Relaxed surfaces of Mn2Te3 (P-31c)

Miller indices refer to the conventional cell with roughly a = 7.0 Å, c = 12.9 Å. A slab's termination, or an adsorbate's site, needn't be the most stable one. Unless it was free, the lattice is the bulk crystal's, which may come from another functional.

A (0001) slab (16 Mn and 24 Te atoms, net moment 64 μB), relaxed in r2SCAN:
40
Lattice="7.0315 0 0 0 12.1789 0 0 0 26.7225" pbc="T T F"
Mn 0.047 8.129 7.522
Te 4.678 8.09 8.612
Te 1.21 6.06 8.676
Te 1.159 10.229 8.664
Te 4.683 0.091 8.784
Te 1.175 2.003 8.826
Te 4.648 3.983 8.79
Mn 3.575 10.18 10.146
Mn 6.973 4.022 10.206
Mn 3.58 6.05 10.234
Mn 6.968 0.045 10.286
Mn 3.483 2.023 10.317
Mn 0.036 8.121 10.406
Te 2.288 4.069 11.79
Te 5.864 6.077 11.85
Te 2.455 8.123 11.772
Te 5.896 10.18 11.838
Te 2.306 12.157 11.792
Te 5.79 2.009 11.891
Mn 3.53 10.148 13.345
Mn 7.017 4.059 13.378
Te 4.757 8.099 14.831
Te 4.651 4.09 14.884
Te 1.21 6.068 14.93
Te 1.227 10.158 14.932
Te 4.683 12.166 14.873
Te 1.061 2.034 14.951
Mn 3.48 2.032 16.316
Mn 3.579 6.135 16.437
Mn 0.033 8.113 16.406
Mn 3.574 10.112 16.517
Mn 6.967 12.14 16.488
Mn 6.972 4.091 16.576
Te 5.864 6.18 17.938
Te 2.34 8.093 17.896
Te 5.899 10.072 17.932
Te 2.306 12.149 18.047
Te 5.869 2 18.11
Te 2.357 4.139 18.058
Mn 3.469 2.039 19.2

A (0001) slab (8 Mn and 12 Te atoms, net moment 32 μB), relaxed in r2SCAN with the first 10 atoms held:
20
Lattice="7.0315 0 0 -3.5158 6.0895 0 0 0 25.1508" pbc="T T F"
Mn 0 4.06 10.172
Mn 0 0 10.251
Mn 3.516 2.03 10.33
Te -1.143 2.031 11.79
Te 2.329 4.084 11.79
Te -1.186 6.064 11.79
Mn 0 4.06 13.361
Te 1.143 2.031 14.933
Te -2.329 4.084 14.933
Te 1.186 6.064 14.933
Mn 3.516 2.03 7.465
Te 1.129 1.997 8.587
Te -2.35 4.113 8.587
Te 1.222 6.068 8.587
Mn 3.516 2.03 16.435
Mn 0 0 16.469
Mn 0 4.06 16.512
Te 2.346 0.017 17.899
Te 5.844 2.024 17.899
Te 2.357 4.049 17.899

A (2-1-12) slab (32 Mn and 48 Te atoms, net moment 128.1 μB), relaxed in r2SCAN:
80
Lattice="12.1789 0 0 0 14.2919 0 0 0 26.5232" pbc="T T F"
Te 4.025 13.908 7.499
Te 10.025 7.129 8.229
Te 8.247 14.183 8.243
Te 12.09 14.204 8.232
Te 6.22 7.178 8.265
Te 2.082 7.283 8.445
Te 2.104 3.673 8.45
Mn 8.127 5.324 8.816
Mn 4.062 5.571 8.85
Mn 10.194 12.399 8.837
Mn 2.029 12.525 8.791
Mn 6.044 12.562 8.798
Te 6.007 3.6 8.896
Mn 0.041 5.579 8.866
Te 0.043 10.644 8.95
Te 10.212 3.583 8.985
Te 4.045 10.665 8.965
Te 8.098 10.675 8.96
Mn 3.973 1.729 9.088
Mn 10.165 0.905 10.072
Mn 8.121 8.067 10.123
Mn 1.966 3.649 11.295
Te 2.008 12.752 11.541
Te 6.111 12.876 11.523
Te 4.028 5.553 11.595
Te 0.003 5.672 11.599
Mn 6.103 3.689 11.742
Te 8.09 5.676 11.678
Mn 4.08 10.818 11.675
Mn 12.144 10.834 11.698
Te 10.172 12.804 11.674
Te 4.012 1.776 11.811
Mn 10.122 3.799 11.81
Mn 8.135 10.951 11.791
Te 8.145 1.791 11.915
Te 12.13 1.855 11.936
Te 10.113 8.93 11.93
Te 2.012 8.949 12.025
Te 6.149 9.01 12.01
Mn 4.044 13.536 13.224
Mn 2.046 6.399 13.299
Te 12.119 10.925 14.513
Te 4.078 10.986 14.499
Te 6.138 3.788 14.587
Te 10.123 3.852 14.608
Te 8.155 11.006 14.593
Mn 8.146 1.845 14.713
Te 2.077 3.867 14.713
Mn 10.134 8.984 14.732
Mn 12.166 1.955 14.781
Te 8.096 7.131 14.85
Mn 2.009 9.117 14.848
Mn 6.124 9.101 14.825
Te 10.179 14.259 14.845
Te 2.061 0.091 14.928
Te 6.087 14.263 14.924
Te 12.157 7.06 15
Te 4.082 7.183 14.982
Mn 4.124 1.994 15.228
Mn 10.147 11.868 16.4
Mn 8.104 4.739 16.451
Mn 2.116 3.915 17.435
Te 8.057 2.06 17.538
Te 0.082 2.044 17.627
Te 2.045 9.271 17.558
Te 6.046 9.291 17.574
Te 10.17 9.26 17.563
Mn 2.028 0.073 17.674
Mn 6.048 0.064 17.658
Mn 10.142 0.319 17.707
Mn 0.046 7.373 17.725
Mn 4.06 7.41 17.732
Mn 8.074 7.536 17.687
Te 3.986 1.97 18.073
Te 4.008 12.652 18.079
Te 6.178 5.731 18.292
Te 10.022 5.752 18.28
Te 8.243 12.806 18.295
Te 12.048 12.758 18.259
Te 2.064 6.027 19.025

A (2-1-11) slab (32 Mn and 48 Te atoms, net moment 128.1 μB), relaxed in r2SCAN with the first 30 atoms held:
80
Lattice="12.1789 0 0 6.0895 12.9297 0 0 0 27.6913" pbc="T T F"
Mn 14.209 4.955 11.348
Mn 6.089 5.031 11.369
Mn 10.149 5.107 11.391
Te 4.084 3.227 12.093
Te 8.12 3.239 12.05
Te 12.153 3.227 12.092
Mn 14.209 8.024 12.215
Te 12.153 12.821 12.338
Te 16.263 12.821 12.337
Te 8.12 12.809 12.379
Mn 10.149 10.942 13.039
Mn 6.089 11.018 13.061
Mn 14.209 11.094 13.082
Te 16.238 9.226 13.742
Te 8.095 9.214 13.785
Te 12.204 9.214 13.783
Mn 4.06 1.081 13.907
Te 6.115 5.878 14.03
Te 14.184 5.879 14.028
Te 10.148 5.867 14.071
Mn 8.119 3.999 14.731
Mn 12.179 4.075 14.752
Mn 4.06 4.151 14.774
Te 2.031 2.283 15.434
Te 6.064 2.272 15.475
Te 10.174 2.271 15.476
Mn 8.119 7.068 15.598
Te 6.064 11.865 15.721
Te 10.174 11.866 15.72
Te 14.21 11.853 15.763
Te 9.973 7.527 7.194
Te 6.243 7.552 7.229
Te 14.252 7.606 7.29
Te 4.032 0.153 8.172
Mn 8.116 5.841 8.184
Mn 4.065 6.129 8.195
Mn 12.185 6.178 8.201
Te 5.983 4.194 8.647
Te 2.082 4.271 8.609
Te 10.226 4.214 8.683
Te 8.233 0.55 8.765
Te 12.088 0.625 8.79
Mn 8.132 8.721 8.916
Mn 3.991 2.466 9.435
Mn 16.265 11.866 9.704
Mn 12.168 12.018 9.699
Mn 8.116 12.081 9.745
Te 6.162 10.178 10.286
Te 10.108 10.165 10.312
Te 14.189 10.178 10.322
Mn 10.138 1.944 10.4
Te 4.097 6.901 10.817
Te 12.119 6.984 10.798
Te 8.103 6.877 10.921
Mn 16.252 10.03 16.415
Mn 8.083 10.116 16.515
Mn 12.194 10.098 16.471
Te 14.21 8.242 16.884
Te 6.024 8.125 17.019
Te 10.183 8.223 16.982
Mn 10.135 0.241 17.413
Te 8.075 4.89 17.474
Te 12.303 4.885 17.544
Te 3.997 4.842 17.661
Mn 2.042 2.936 18.054
Mn 6.067 3.005 18.101
Mn 10.182 3.24 18.114
Mn 14.242 6.41 18.909
Te 4.049 1.522 19.024
Te 12.083 1.537 19.031
Te 8.245 1.619 19.062
Te 12.062 10.911 19.096
Te 16.303 10.916 19.115
Te 8.132 10.788 19.171
Mn 6.117 9.007 19.589
Mn 10.15 9.004 19.593
Mn 14.158 9.312 19.586
Te 8.129 7.588 20.558
Te 12.326 7.589 20.55
Te 3.892 7.665 20.582
